Relaxed structures: Pm-3m LaPd3(110) on P6/mmm NbB2(10-11)

2 cells of LaPd3(110) on 4 of NbB2(10-11), with [1-10] along [1-210]; the film is strained by +4.7% and +2.0% in the plane and −2.4% along its normal. The learned potential PET-MAD placed the film on the substrate, for up to three pairs of terminations. DFT then relaxed up to 6 Å on each side of the interface, with the rest of the substrate held and the rest of the film rigid, and the same atoms of each slab alone.

The interface (48 B, 8 La, 24 Nb and 24 Pd atoms), relaxed in r2SCAN+rVV10:
104
Lattice="-6.1965 0 0 0 -8.5368 0 0 0 35.84" pbc="T T F"
B -6.195 -6.623 6.598
B -3.097 -6.623 6.598
B -4.646 -2.355 6.598
B -1.548 -2.355 6.598
Nb -4.645 -8.415 6.989
Nb -1.547 -8.415 6.989
B -4.646 -5.993 7.005
B -1.548 -5.993 7.005
Nb -6.194 -4.146 6.989
Nb -3.096 -4.146 6.989
B -6.196 -1.725 7.005
B -3.097 -1.725 7.005
B -4.646 -4.895 8.627
B -1.548 -4.895 8.627
B -6.196 -0.627 8.627
B -3.097 -0.627 8.627
Nb -6.195 -6.731 8.991
Nb -3.097 -6.731 8.991
Nb -4.646 -2.463 8.991
Nb -1.548 -2.463 8.991
B -3.098 -4.322 9.32
B 0 -4.322 9.32
B -4.647 -0.053 9.32
B -1.549 -0.053 9.32
B -4.647 -7.458 10.717
B -1.549 -7.458 10.717
B -3.098 -3.189 10.717
B 0 -3.189 10.717
Nb -4.647 -5.045 11.066
Nb -1.548 -5.045 11.066
Nb -6.196 -0.776 11.066
Nb -3.098 -0.776 11.066
B -3.098 -6.913 11.416
B 0 -6.913 11.416
B -4.647 -2.645 11.416
B -1.549 -2.645 11.416
B -3.098 -5.789 12.807
B 0 -5.789 12.807
B -4.647 -1.52 12.807
B -1.549 -1.52 12.807
Nb -4.649 -7.63 13.143
Nb -1.548 -7.63 13.143
Nb -3.098 -3.363 13.135
Nb 0 -3.369 13.146
B -4.647 -5.219 13.503
B -1.549 -5.219 13.503
B -3.098 -0.956 13.508
B 0 -0.956 13.512
B -3.098 -8.337 14.905
B 0 -8.336 14.901
B -4.648 -4.063 14.901
B -1.549 -4.063 14.901
Nb -3.098 -5.905 15.24
Nb 0 -5.912 15.23
Nb -4.649 -1.658 15.224
Nb -1.547 -1.658 15.224
B -4.653 -7.761 15.598
B -1.543 -7.761 15.598
B -3.098 -3.496 15.598
B 0 -3.488 15.604
B -4.646 -6.6 17.02
B -1.55 -6.6 17.02
B -3.099 -2.362 17.128
Nb -3.098 -8.468 17.198
Nb 0 -8.506 17.231
Nb -4.649 -4.202 17.234
Nb -1.548 -4.201 17.234
B 0 -2.356 17.173
B -4.63 -1.732 17.637
B -1.568 -1.732 17.638
B -3.098 -6.024 17.732
B 0 -6.011 17.668
Pd -4.737 -6.778 19.212
Pd -1.457 -6.777 19.212
Pd -4.909 -2.566 19.548
Pd -1.279 -2.566 19.548
Pd -6.194 -4.811 20.581
La -3.096 -4.602 20.603
La -3.095 -0.471 20.63
Pd -6.194 -0.267 20.594
Pd -4.58 -6.777 22.047
Pd -1.611 -6.777 22.048
Pd -4.59 -2.488 22.21
Pd -1.603 -2.488 22.21
La -6.194 -4.654 23.494
Pd -3.096 -4.669 23.53
La -6.194 -0.329 23.504
Pd -3.096 -0.324 23.524
Pd -4.651 -6.765 24.973
Pd -1.54 -6.767 24.976
Pd -4.651 -2.497 24.973
Pd -1.54 -2.498 24.976
La -3.097 -4.631 26.372
La -3.097 -0.363 26.372
Pd -6.196 -4.635 26.473
Pd -6.196 -0.366 26.473
Pd -4.723 -6.768 27.934
Pd -1.468 -6.765 27.938
Pd -4.723 -2.499 27.934
Pd -1.468 -2.497 27.938
Pd -3.094 -4.638 29.083
Pd -3.094 -0.369 29.083
La -6.192 -4.624 29.275
La -6.192 -0.356 29.275

The strained slab of Pm-3m LaPd3(110) alone (8 La and 24 Pd atoms), relaxed in r2SCAN+rVV10:
32
Lattice="-6.1965 0 0 0 -8.5368 0 0 0 23.04" pbc="T T F"
Pd -4.817 -6.761 6.621
Pd -1.392 -6.761 6.619
Pd -4.817 -2.492 6.621
Pd -1.392 -2.493 6.619
La -3.103 -4.625 7.628
La -3.103 -0.357 7.628
Pd -0.006 -4.627 7.815
Pd -0.006 -0.358 7.815
Pd -4.568 -6.757 9.296
Pd -1.629 -6.758 9.295
Pd -4.568 -2.489 9.296
Pd -1.629 -2.489 9.295
La -0.001 -4.623 10.631
La -0.001 -0.354 10.631
Pd -3.099 -4.623 10.654
Pd -3.099 -0.355 10.654
Pd -4.654 -6.756 12.104
Pd -1.543 -6.758 12.107
Pd -4.654 -2.487 12.104
Pd -1.543 -2.489 12.107
La -3.1 -4.622 13.503
La -3.1 -0.354 13.503
Pd -0.002 -4.626 13.604
Pd -0.002 -0.357 13.604
Pd -4.726 -6.759 15.065
Pd -1.471 -6.756 15.069
Pd -4.726 -2.49 15.065
Pd -1.471 -2.487 15.069
Pd -3.097 -4.629 16.215
Pd -3.097 -0.36 16.215
La -6.194 -4.615 16.406
La -6.194 -0.347 16.406

The interface (48 B, 8 La, 24 Nb and 24 Pd atoms), relaxed in r2SCAN+rVV10:
104
Lattice="-6.1965 0 0 0 -8.5368 0 0 0 38.4" pbc="T T F"
B -6.195 -6.623 7.585
B -3.097 -6.623 7.585
B -4.646 -2.355 7.585
B -1.548 -2.355 7.585
Nb -4.645 -8.415 7.975
Nb -1.547 -8.415 7.975
B -4.646 -5.993 7.992
B -1.548 -5.993 7.992
Nb -6.194 -4.146 7.975
Nb -3.096 -4.146 7.975
B -6.196 -1.725 7.992
B -3.097 -1.725 7.992
B -4.646 -4.895 9.614
B -1.548 -4.895 9.614
B -6.196 -0.627 9.614
B -3.097 -0.627 9.614
Nb -6.195 -6.731 9.978
Nb -3.097 -6.731 9.978
Nb -4.646 -2.463 9.978
Nb -1.548 -2.463 9.978
B -3.098 -4.322 10.307
B 0 -4.322 10.307
B -4.647 -0.053 10.307
B -1.549 -0.053 10.307
B -4.647 -7.458 11.704
B -1.549 -7.458 11.704
B -3.098 -3.189 11.704
B 0 -3.189 11.704
Nb -4.647 -5.045 12.052
Nb -1.548 -5.045 12.052
Nb -6.196 -0.776 12.052
Nb -3.098 -0.776 12.052
B -3.098 -6.913 12.402
B 0 -6.913 12.402
B -4.647 -2.645 12.402
B -1.549 -2.645 12.402
B -3.098 -5.789 13.793
B 0 -5.789 13.793
B -4.647 -1.52 13.793
B -1.549 -1.52 13.793
Nb -4.646 -7.629 14.124
Nb -1.551 -7.629 14.135
Nb -6.193 -3.358 14.126
Nb -3.098 -3.36 14.124
B -4.643 -5.222 14.493
B -1.553 -5.22 14.491
B -3.091 -0.956 14.502
B -0.003 -0.95 14.494
B -6.194 -8.348 15.899
B -3.093 -8.34 15.898
B -4.644 -4.069 15.887
B -1.548 -4.068 15.876
Nb -6.192 -5.926 16.203
Nb -3.099 -5.926 16.222
Nb -4.639 -1.651 16.2
Nb -1.539 -1.663 16.239
B -4.645 -7.761 16.582
B -1.544 -7.762 16.585
B -3.089 -3.497 16.598
B -0.004 -3.478 16.556
B -4.655 -6.659 18.109
B -1.546 -6.651 18.108
B -3.092 -2.37 18.105
Nb -3.088 -8.47 18.227
Nb -0.005 -8.486 18.244
Nb -4.691 -4.214 18.207
Nb -1.498 -4.212 18.226
B -6.192 -2.386 18.202
B -4.64 -1.766 18.519
B -3.101 -6.09 18.64
B -0.002 -6.074 18.631
B -1.556 -1.817 18.78
Pd -3.012 -4.649 20.3
Pd -1.394 -0.561 20.592
Pd -0.79 -3.226 20.788
La -4.604 -6.684 21.091
La -4.13 -2.089 21.141
Pd -1.222 -6.438 21.218
Pd -5.825 -0.125 22.715
Pd -2.886 -8.531 22.788
Pd -5.594 -4.384 22.752
Pd -2.76 -4.363 22.837
La -1.165 -2.237 24.017
Pd -4.264 -6.484 24.134
Pd -4.259 -2.195 24.089
La -1.14 -6.464 24.151
Pd -5.797 -4.346 25.571
Pd -2.701 -4.348 25.572
Pd -5.797 -0.078 25.571
Pd -2.701 -0.08 25.572
La -4.245 -6.482 26.992
Pd -1.192 -6.48 27.047
La -4.245 -2.214 26.992
Pd -1.192 -2.211 27.047
Pd -5.93 -4.345 28.334
Pd -5.93 -0.077 28.334
Pd -2.604 -4.346 28.522
Pd -2.604 -0.078 28.522
Pd -4.037 -6.484 29.731
Pd -4.037 -2.216 29.731
La -1.026 -6.478 30.013
La -1.026 -2.21 30.013
Pd -5.154 -4.353 30.874
Pd -5.154 -0.085 30.874

The strained slab of Pm-3m LaPd3(110) alone (8 La and 24 Pd atoms), relaxed in r2SCAN+rVV10:
32
Lattice="-6.1965 0 0 0 -8.5368 0 0 0 24" pbc="T T F"
Pd -2.842 -4.266 6.551
Pd -1.174 -8.509 7.453
La -4.298 -6.441 7.708
Pd -1.016 -5.844 7.738
La -4.33 -2.173 7.694
Pd -1.044 -2.663 7.788
Pd -5.587 -4.303 9.316
Pd -2.793 -4.309 9.282
Pd -5.602 -0.061 9.32
Pd -2.918 -0.061 9.326
La -1.148 -6.476 10.598
Pd -4.234 -6.441 10.646
La -1.148 -2.163 10.634
Pd -4.232 -2.194 10.656
Pd -5.787 -4.317 12.11
Pd -2.691 -4.319 12.111
Pd -2.691 -0.051 12.111
Pd -5.787 -0.049 12.11
La -4.235 -6.453 13.53
La -4.235 -2.185 13.53
Pd -1.182 -6.451 13.586
Pd -1.182 -2.182 13.586
Pd -5.92 -4.316 14.873
Pd -5.92 -0.048 14.873
Pd -2.594 -4.317 15.061
Pd -2.594 -0.049 15.061
Pd -4.027 -6.455 16.269
Pd -4.027 -2.187 16.269
La -1.016 -6.449 16.552
La -1.016 -2.181 16.552
Pd -5.144 -4.324 17.413
Pd -5.144 -0.056 17.413

The interface (48 B, 8 La, 24 Nb and 24 Pd atoms), relaxed in r2SCAN+rVV10:
104
Lattice="-6.1965 0 0 0 -8.5368 0 0 0 35.84" pbc="T T F"
B -6.195 -6.623 6.517
B -3.097 -6.623 6.517
B -4.646 -2.355 6.517
B -1.548 -2.355 6.517
Nb -4.645 -8.415 6.907
Nb -1.547 -8.415 6.907
B -4.646 -5.993 6.924
B -1.548 -5.993 6.924
Nb -6.194 -4.146 6.907
Nb -3.096 -4.146 6.907
B -6.196 -1.725 6.924
B -3.097 -1.725 6.924
B -4.646 -4.895 8.546
B -1.548 -4.895 8.546
B -6.196 -0.627 8.546
B -3.097 -0.627 8.546
Nb -6.195 -6.731 8.91
Nb -3.097 -6.731 8.91
Nb -4.646 -2.463 8.91
Nb -1.548 -2.463 8.91
B -3.098 -4.322 9.238
B 0 -4.322 9.238
B -4.647 -0.053 9.238
B -1.549 -0.053 9.238
B -4.647 -7.458 10.636
B -1.549 -7.458 10.636
B -3.098 -3.189 10.636
B 0 -3.189 10.636
Nb -4.647 -5.045 10.984
Nb -1.548 -5.045 10.984
Nb -6.196 -0.776 10.984
Nb -3.098 -0.776 10.984
B -3.098 -6.913 11.334
B 0 -6.913 11.334
B -4.647 -2.645 11.334
B -1.549 -2.645 11.334
B -3.098 -5.789 12.725
B 0 -5.789 12.725
B -4.647 -1.52 12.725
B -1.549 -1.52 12.725
Nb -4.648 -7.624 13.063
Nb -1.549 -7.632 13.06
Nb -3.098 -3.355 13.063
Nb 0 -3.364 13.06
B -4.646 -5.224 13.422
B -1.55 -5.22 13.425
B -6.196 -0.952 13.425
B -3.1 -0.956 13.422
B -6.194 -8.348 14.831
B -3.1 -8.345 14.819
B -4.645 -4.076 14.819
B -1.552 -4.079 14.831
Nb -3.093 -5.926 15.148
Nb -0.005 -5.926 15.147
Nb -4.652 -1.658 15.148
Nb -1.544 -1.657 15.147
B -4.653 -7.77 15.522
B -1.54 -7.776 15.511
B -3.092 -3.502 15.522
B -0.008 -3.508 15.511
B -1.536 -6.625 16.923
B -0.012 -2.357 16.923
B -4.64 -6.632 17.023
B -3.105 -2.364 17.023
Nb -3.096 -8.473 17.126
Nb -4.649 -4.205 17.125
Nb -6.192 -8.485 17.201
Nb -1.552 -4.216 17.202
B -3.079 -6.05 17.545
B -4.666 -1.781 17.545
B -6.186 -6.043 17.557
B -1.56 -1.774 17.557
Pd -1.501 -6.809 19.112
Pd -0.046 -2.537 19.111
La -4.503 -6.29 19.833
La -3.243 -2.025 19.834
Pd -1.741 -4.316 20.587
Pd -5.997 -0.045 20.6
Pd -2.616 -8.208 21.194
Pd -5.134 -3.938 21.196
La -0.798 -6.205 22.513
La -0.759 -1.938 22.514
Pd -3.857 -6.096 22.589
Pd -3.897 -1.825 22.588
Pd -5.397 -8.274 23.826
Pd -2.358 -4.005 23.825
Pd -2.317 -8.296 23.945
Pd -5.437 -4.028 23.946
La -3.877 -6.152 25.442
Pd -0.778 -6.153 25.371
La -3.877 -1.884 25.442
Pd -0.778 -1.884 25.371
Pd -5.521 -8.287 26.722
Pd -2.229 -8.286 26.72
Pd -5.521 -4.018 26.722
Pd -2.229 -4.018 26.72
Pd -3.881 -6.156 28.252
Pd -3.881 -1.888 28.252
La -0.782 -6.156 28.431
La -0.782 -1.887 28.431
Pd -5.285 -8.293 29.408
Pd -2.486 -8.292 29.402
Pd -5.285 -4.025 29.408
Pd -2.486 -4.024 29.402

The strained slab of Pm-3m LaPd3(110) alone (8 La and 24 Pd atoms), relaxed in r2SCAN+rVV10:
32
Lattice="-6.1965 0 0 0 -8.5368 0 0 0 23.04" pbc="T T F"
La -3.871 -6.142 6.679
La -3.871 -1.874 6.679
Pd -0.774 -6.147 6.814
Pd -0.774 -1.879 6.814
Pd -5.377 -8.28 7.957
Pd -2.367 -8.28 7.957
Pd -5.377 -4.012 7.957
Pd -2.367 -4.012 7.957
Pd -3.872 -6.146 9.446
Pd -3.872 -1.878 9.446
La -0.774 -6.146 9.559
La -0.774 -1.877 9.559
Pd -5.376 -8.28 10.881
Pd -2.368 -8.28 10.88
Pd -5.376 -4.012 10.881
Pd -2.368 -4.012 10.88
La -3.873 -6.146 12.426
Pd -0.775 -6.146 12.355
La -3.873 -1.877 12.426
Pd -0.775 -1.877 12.355
Pd -5.518 -8.28 13.707
Pd -2.225 -8.279 13.704
Pd -5.518 -4.011 13.707
Pd -2.225 -4.011 13.704
Pd -3.877 -6.149 15.236
Pd -3.877 -1.881 15.236
La -0.778 -6.149 15.415
La -0.778 -1.881 15.415
Pd -5.281 -8.287 16.392
Pd -2.482 -8.285 16.386
Pd -5.281 -4.018 16.392
Pd -2.482 -4.017 16.386
